Relaxed crystal structures

RbH2PO4 (Fdd2), relaxed in HSE06:
{"group": "Fdd2", "cell": {"a": 10.83, "b": 11.031, "c": 7.355}, "sites": [["Rb", "8a", 0, 0, 0], ["H", "16b", 0.0735, 0.2083, 0.6378], ["P", "8a", 0, 0, 0.5215], ["O", "16b", 0.0267, 0.3871, 0.1303], ["O", "16b", 0.1129, 0.0264, 0.3907]]}

KH2PO4 (Fdd2), relaxed in HSE06:
{"group": "Fdd2", "cell": {"a": 10.628, "b": 10.75, "c": 7.031}, "sites": [["K", "8a", 0, 0, 0], ["H", "16b", 0.069, 0.2132, 0.6362], ["P", "8a", 0, 0, 0.5223], ["O", "16b", 0.0318, 0.3853, 0.1362], ["O", "16b", 0.114, 0.0313, 0.3855]]}

LiH2PO4 (Fdd2), relaxed in HSE06:
{"group": "Fdd2", "cell": {"a": 8.303, "b": 8.734, "c": 10.092}, "sites": [["Li", "8a", 0, 0, 0.25], ["H", "16b", -0.0216, 0.199, 0.644], ["P", "8a", 0, 0, 0.5184], ["O", "16b", 0.0913, 0.3821, 0.1071], ["O", "16b", 0.1273, 0.0784, 0.434]]}

AlO(OH) (Fdd2), relaxed in HSE06:
{"group": "Fdd2", "cell": {"a": 9.362, "b": 8.361, "c": 5.678}, "sites": [["Al", "8a", 0, 0, 0.012], ["Al", "8a", 0, 0, 0.4908], ["H", "16b", 0.2423, 0.0196, 0.0014], ["O", "16b", 0.1773, 0.1216, 0.0022], ["O", "16b", 0.1733, 0.1227, 0.5003]]}

YH2BO4 (Fdd2), relaxed in HSE06:
{"group": "Fdd2", "cell": {"a": 9.537, "b": 9.582, "c": 5.84}, "sites": [["Y", "8a", 0, 0, 0], ["H", "16b", 0.0596, 0.2271, 0.6345], ["B", "8a", 0, 0, 0.53], ["O", "16b", 0.0552, 0.3884, 0.1702], ["O", "16b", 0.1148, 0.0503, 0.3666]]}

LiH2(BH4) (I41md), relaxed in HSE06:
{"group": "I4_1md", "cell": {"a": 4.602, "c": 12.841}, "sites": [["Li", "4a", 0, 0, 0], ["B", "4a", 0, 0, 0.1889], ["H", "8b", 0, 0.0815, 0.6943], ["H", "8b", 0, 0.2153, 0.1323], ["H", "8b", 0, 0.2819, 0.492]]}

LiBH4 (Fdd2), relaxed in HSE06:
{"group": "Fdd2", "cell": {"a": 6.93, "b": 4.655, "c": 13.962}, "sites": [["Li", "8a", 0, 0, 0.18], ["B", "8a", 0, 0, 0.0037], ["H", "16b", 0.1424, -0.0387, 0.0531], ["H", "16b", 0.0316, 0.2098, -0.0464]]}

NaH2(BH4) (Fdd2), relaxed in HSE06:
{"group": "Fdd2", "cell": {"a": 8.496, "b": 5.106, "c": 15.952}, "sites": [["Na", "8a", 0, 0, 0.18], ["B", "8a", 0, 0, 0.0024], ["H", "16b", 0.1187, -0.0037, 0.0461], ["H", "16b", 0.0069, 0.1964, -0.0413], ["H", "16b", 0.0435, -0.0099, 0.6161]]}

LiH2(BH4) (Fdd2), relaxed in HSE06:
{"group": "Fdd2", "cell": {"a": 7.344, "b": 5.252, "c": 14.857}, "sites": [["Li", "8a", 0, 0, 0.18], ["B", "8a", 0, 0, 0.0166], ["H", "16b", 0.1368, 0.0237, 0.0627], ["H", "16b", -0.0096, 0.191, -0.03], ["H", "16b", 0.0493, -0.0167, 0.6165]]}

NaH2PO4 (Fdd2), relaxed in HSE06:
{"group": "Fdd2", "cell": {"a": 10.061, "b": 10.195, "c": 6.424}, "sites": [["Na", "8a", 0, 0, 0], ["H", "16b", 0.0582, 0.2251, 0.6366], ["P", "8a", 0, 0, 0.5292], ["O", "16b", 0.0443, 0.3825, 0.1538], ["O", "16b", 0.1174, 0.0431, 0.3801]]}

AlO(OH) (Fdd2), relaxed in r2SCAN:
{"group": "Fdd2", "cell": {"a": 9.371, "b": 8.355, "c": 5.679}, "sites": [["Al", "8a", 0, 0, 0.012], ["Al", "8a", 0, 0, 0.4934], ["H", "16b", 0.2431, 0.0173, 0.0027], ["O", "16b", 0.1771, 0.1212, 0.0034], ["O", "16b", 0.1737, 0.1221, 0.5017]]}
